Relaxed surfaces of Ba3W2O9 (R-3c)

Miller indices refer to the conventional cell with roughly a = 10.2 Å, c = 14.0 Å. A slab's termination, or an adsorbate's site, needn't be the most stable one. Unless it was free, the lattice is the bulk crystal's, which may come from another functional.

A (11-20) slab (18 Ba, 54 O and 12 W atoms), relaxed in r2SCAN:
84
Lattice="7.4941 0 0 1.2196 10.9533 0 0 0 29.4298" pbc="T T F"
O 4.514 1.032 8.051
O 7.337 4.445 8.051
O 2.788 8.215 8.127
Ba 5.138 6.44 8.208
Ba 7.932 9.99 8.208
Ba 2.178 2.738 8.255
O 2.567 5.512 8.769
O 7.744 7.344 8.758
O 5.327 9.086 8.758
O 3.009 10.917 8.769
O 6.951 1.907 9.003
O 4.9 3.57 9.003
W 1.881 7.026 9.49
W 3.696 9.404 9.49
W 5.028 1.603 9.655
W 6.823 3.874 9.655
O 3.803 7.417 10.28
O 1.773 9.013 10.28
O 5.621 0.075 10.466
O 3.417 1.874 10.49
O 0.94 3.603 10.49
O 6.23 5.402 10.466
O 5.925 2.738 11.186
O 1.434 6.484 11.165
O 4.143 9.946 11.165
Ba 0.682 0.903 11.368
Ba 3.675 4.574 11.368
Ba 6.535 8.215 11.378
Ba 2.788 8.215 12.873
Ba 4.451 0.964 13.051
Ba 7.4 4.513 13.051
O 5.122 6.459 13.05
O 7.949 9.971 13.05
O 2.178 2.738 13.279
O 1.898 0.106 13.925
O 7.169 1.858 13.92
O 4.682 3.618 13.92
O 2.459 5.37 13.925
O 7.534 7.424 13.938
O 5.536 9.006 13.938
W 1.26 1.591 14.745
W 3.097 3.886 14.745
W 5.617 7.067 14.685
W 7.454 9.362 14.685
O 3.178 1.947 15.492
O 1.179 3.53 15.492
O 6.254 5.583 15.504
O 4.032 7.335 15.51
O 1.545 9.095 15.51
O 6.816 10.847 15.504
O 6.535 8.215 16.151
O 0.765 0.983 16.38
O 3.592 4.494 16.38
Ba 1.313 6.44 16.379
Ba 4.263 9.99 16.379
Ba 5.925 2.738 16.557
Ba 2.178 2.738 18.052
Ba 5.038 6.379 18.061
Ba 8.032 10.051 18.061
O 2.788 8.215 18.243
O 4.571 1.007 18.264
O 7.28 4.47 18.264
O 7.774 7.351 18.94
O 5.297 9.079 18.94
O 2.484 5.551 18.964
O 3.092 10.879 18.964
O 6.941 1.941 19.15
O 4.91 3.536 19.15
W 1.891 7.079 19.775
W 3.686 9.351 19.775
W 5.018 1.549 19.939
W 6.833 3.927 19.939
O 3.814 7.383 20.427
O 1.763 9.047 20.427
O 5.705 0.036 20.661
O 3.387 1.868 20.672
O 0.97 3.609 20.672
O 6.146 5.441 20.661
Ba 0.782 0.964 21.222
Ba 3.575 4.513 21.222
Ba 6.535 8.215 21.175
O 5.925 2.738 21.303
O 1.377 6.508 21.379
O 4.199 9.922 21.379

A (12-32) slab (24 Ba, 72 O and 16 W atoms), relaxed in r2SCAN with the first 52 atoms held:
112
Lattice="11.021 0 0 0.8293 12.5958 0 0 0 29.6433" pbc="T T F"
Ba 8.888 0.607 12.294
Ba 5.332 2.708 12.332
O 10.781 2.695 12.256
O 3.377 0.396 12.448
W 2.547 5.043 12.689
O 10.451 10.345 12.734
W 2.962 11.34 12.689
O 6.864 12.448 12.833
O 4.886 10.57 12.884
O 1.549 12.461 12.852
O 5.685 7.537 13.324
Ba 7.762 9.702 13.282
O 2.313 9.771 13.316
Ba 11.258 7.606 13.358
O 6.449 4.847 13.789
O 1.134 4.861 13.807
O 3.113 6.739 13.756
O 8.568 6.963 13.906
W 5.037 5.968 13.951
W 5.451 12.266 13.951
O 3.792 4.316 14.192
Ba 1.837 2.005 14.308
Ba 9.302 4.105 14.347
O 7.409 2.017 14.384
O 3.527 11.848 14.627
O 4.526 1.288 14.756
O 8.983 11.924 14.887
O 9.982 1.365 15.016
Ba 4.207 9.107 15.297
O 6.1 11.195 15.259
Ba 11.672 11.208 15.335
O 9.717 8.896 15.452
W 8.058 0.947 15.692
O 4.941 6.249 15.737
W 8.472 7.245 15.692
O 1.354 8.352 15.837
O 10.396 6.474 15.887
O 7.06 8.365 15.855
O 11.196 3.442 16.327
Ba 2.251 5.607 16.285
O 7.824 5.675 16.32
Ba 5.747 3.51 16.361
O 0.939 0.751 16.792
O 6.645 0.765 16.81
O 8.623 2.643 16.759
O 3.058 2.867 16.91
W 10.547 1.872 16.954
W 10.962 8.17 16.954
O 9.302 0.22 17.195
Ba 3.792 0.009 17.35
Ba 8.177 10.504 17.312
O 2.728 10.517 17.387
O 7.51 2.141 7.89
O 7.335 10.316 8.495
Ba 9.273 12.24 8.566
O 8.085 7.464 8.92
O 9.917 9.56 9.068
W 7.511 2.744 9.546
O 8.67 4.312 9.469
Ba 10.732 6.75 9.577
W 8.035 9.094 9.636
O 0.324 3.878 9.811
O 6.042 3.713 9.858
O 9.473 1.898 9.966
O 6.891 1.144 10.333
O 11.196 11.647 10.342
Ba 1.203 1.345 10.528
Ba 5.942 11.633 10.529
O 0.902 8.863 10.843
O 6.567 8.939 10.754
O 8.606 10.836 10.817
W 9.954 3.677 10.929
W 10.561 10.054 10.937
O 3.139 11.095 10.91
Ba 7.26 5.949 11.216
O 9.258 8.401 11.191
O 1.844 6.155 11.439
Ba 3.73 8.164 11.49
O 8.123 3.254 11.696
O 9.893 5.357 11.676
O 2.614 3.385 11.944
O 4.461 5.503 12.03
O 9.048 7.71 17.613
O 10.895 9.828 17.7
O 5.386 9.958 17.947
O 3.616 7.855 17.968
Ba 9.779 5.048 18.153
O 0.644 7.057 18.204
Ba 6.249 7.264 18.427
O 4.251 4.811 18.452
O 10.37 2.117 18.733
W 2.948 3.159 18.706
W 3.555 9.535 18.714
O 4.903 2.376 18.827
O 1.586 4.349 18.8
O 6.942 4.274 18.889
Ba 7.567 1.579 19.114
Ba 1.285 11.868 19.115
O 2.313 1.565 19.301
O 6.618 12.068 19.31
O 4.036 11.315 19.678
O 2.164 9.334 19.833
O 7.467 9.499 19.785
W 5.474 4.118 20.007
Ba 2.777 6.463 20.067
W 5.998 10.469 20.097
O 4.839 8.9 20.174
O 3.592 3.652 20.576
O 5.423 5.748 20.723
Ba 4.236 0.972 21.077
O 6.174 2.896 21.148
O 5.999 11.071 21.753

A (10-11) slab (12 Ba, 36 O and 8 W atoms), relaxed in r2SCAN:
56
Lattice="7.4941 0 0 -0.6098 7.4692 0 0 0 31.7499" pbc="T T F"
O 7.103 1.734 7.937
O 5.192 6.88 9.136
O 4.466 1.799 9.22
W 6.294 1.108 9.371
Ba 1.496 3.074 9.388
O 0.385 0.8 10.342
O 6.403 3.056 10.349
O 3.861 4.356 10.261
Ba 2.693 7.07 10.369
W 4.539 2.869 11.009
O 5.365 0.947 11.448
O 2.914 2.05 11.396
O 1.22 4.749 11.514
Ba 6.121 5.939 11.613
O 5.038 3.424 12.663
Ba 0.008 2.134 12.78
O 3.434 5.948 12.807
O 0.971 7.051 12.975
W 1.833 5.167 13.187
Ba 3.819 1.058 13.943
O 2.328 3.593 13.917
O -0.031 4.934 13.97
O 5.976 7.215 14.063
W 0.086 6.857 14.83
O 1.966 6.037 15.091
O 1.312 1.024 15.277
O 6.083 2.451 15.332
Ba 4.683 4.884 15.283
O -0.419 6.143 16.418
O 4.962 0.1 16.473
Ba 0.982 3.71 16.467
O 3.699 2.556 16.659
W 5.578 1.736 16.92
O 7.183 1.378 17.687
Ba 2.455 0.066 17.806
O 5.696 3.659 17.779
O 3.336 5 17.833
W 3.832 3.426 18.563
O 4.694 1.542 18.775
O 2.231 2.645 18.943
Ba 5.656 6.46 18.97
O 0.627 5.169 19.087
Ba 7.038 2.654 20.137
O 4.444 3.844 20.236
O 0.909 0.177 20.302
O 2.751 6.543 20.354
W 1.126 5.724 20.741
O 5.89 0.324 21.408
Ba 2.972 1.523 21.381
O 6.756 5.537 21.401
O 1.804 4.237 21.489
W 7.475 0.016 22.379
Ba 4.169 5.519 22.362
O 1.199 6.794 22.53
O 0.472 1.714 22.613
O 6.056 6.859 23.813
